Relaxed crystal structures

AuO (F-43m), relaxed in r2SCAN:
{"group": "F-43m", "cell": {"a": 5.051}, "sites": [["Au", "4a", 0, 0, 0], ["O", "4c", 0.25, 0.25, 0.25]]}
